Relaxed structures: I41/amd Mo2N(100) on Pnma GeSe(100)

2 cells of Mo2N(100) on 4 of GeSe(100), with [011] along [021]; the film is strained by +4.6% and −1.7% in the plane and −0.5% along its normal. The learned potential PET-MAD placed the film on the substrate, for up to three pairs of terminations. DFT then relaxed up to 6 Å on each side of the interface, with the rest of the substrate held and the rest of the film rigid, and the same atoms of each slab alone.

The strained slab of I41/amd Mo2N(100) alone (48 Mo and 24 N atoms), relaxed in r2SCAN+rVV10:
72
Lattice="7.5709 4.5711 0 -7.5709 4.5711 0 0 0 24" pbc="T T F"
N -0.712 1.212 6.586
N 2.322 1.963 6.587
N -4.497 3.498 6.586
N -1.463 4.249 6.587
Mo -2.473 2.428 6.832
Mo 0.302 3.032 6.832
Mo -6.259 4.714 6.832
Mo -3.484 5.317 6.832
Mo 3.228 3.766 6.854
Mo 5.957 3.98 6.854
Mo -0.557 6.051 6.854
Mo 2.172 6.265 6.854
Mo -0.599 1.434 8.822
Mo 2.212 1.741 8.821
N 3.269 3.529 8.83
Mo -4.385 3.719 8.822
Mo -1.575 4.027 8.821
N 5.915 4.217 8.831
N -0.517 5.814 8.83
N 2.129 6.502 8.831
Mo 1.232 4.561 8.862
Mo 4.166 5.47 8.863
Mo -2.553 6.847 8.863
Mo 0.38 7.755 8.864
N -0.605 1.307 10.922
N 2.216 1.869 10.923
N -4.391 3.592 10.922
N -1.569 4.154 10.923
Mo -2.558 2.312 10.975
Mo 0.386 3.148 10.974
Mo 3.17 3.719 10.973
Mo 6.013 4.027 10.973
Mo -6.344 4.598 10.974
Mo -3.399 5.434 10.974
Mo -0.616 6.005 10.973
Mo 2.227 6.312 10.973
Mo -0.626 1.467 13.04
Mo 2.244 1.706 13.039
Mo -4.411 3.753 13.04
Mo -1.541 3.992 13.039
Mo 1.237 4.612 13.048
Mo 4.164 5.423 13.046
Mo -2.549 6.897 13.048
Mo 0.379 7.709 13.046
N 3.2 3.573 13.104
N 5.976 4.176 13.104
N -0.585 5.858 13.104
N 2.19 6.462 13.104
N -0.567 1.333 15.131
N 2.176 1.838 15.134
Mo -2.611 2.232 15.119
Mo 0.437 3.228 15.121
N -4.353 3.619 15.131
N -1.61 4.124 15.134
Mo -6.397 4.517 15.119
Mo -3.349 5.513 15.121
Mo 3.163 3.708 15.254
Mo 6.013 4.037 15.256
Mo -0.622 5.994 15.254
Mo 2.227 6.322 15.256
Mo -0.533 1.468 17.102
Mo 2.145 1.711 17.105
Mo -4.319 3.754 17.102
Mo -1.64 3.996 17.105
Mo 1.311 4.747 17.213
Mo 4.084 5.288 17.21
Mo -2.475 7.032 17.213
Mo 0.299 7.574 17.21
N 3.073 3.449 17.477
N 6.104 4.298 17.475
N -0.713 5.735 17.477
N 2.319 6.584 17.475
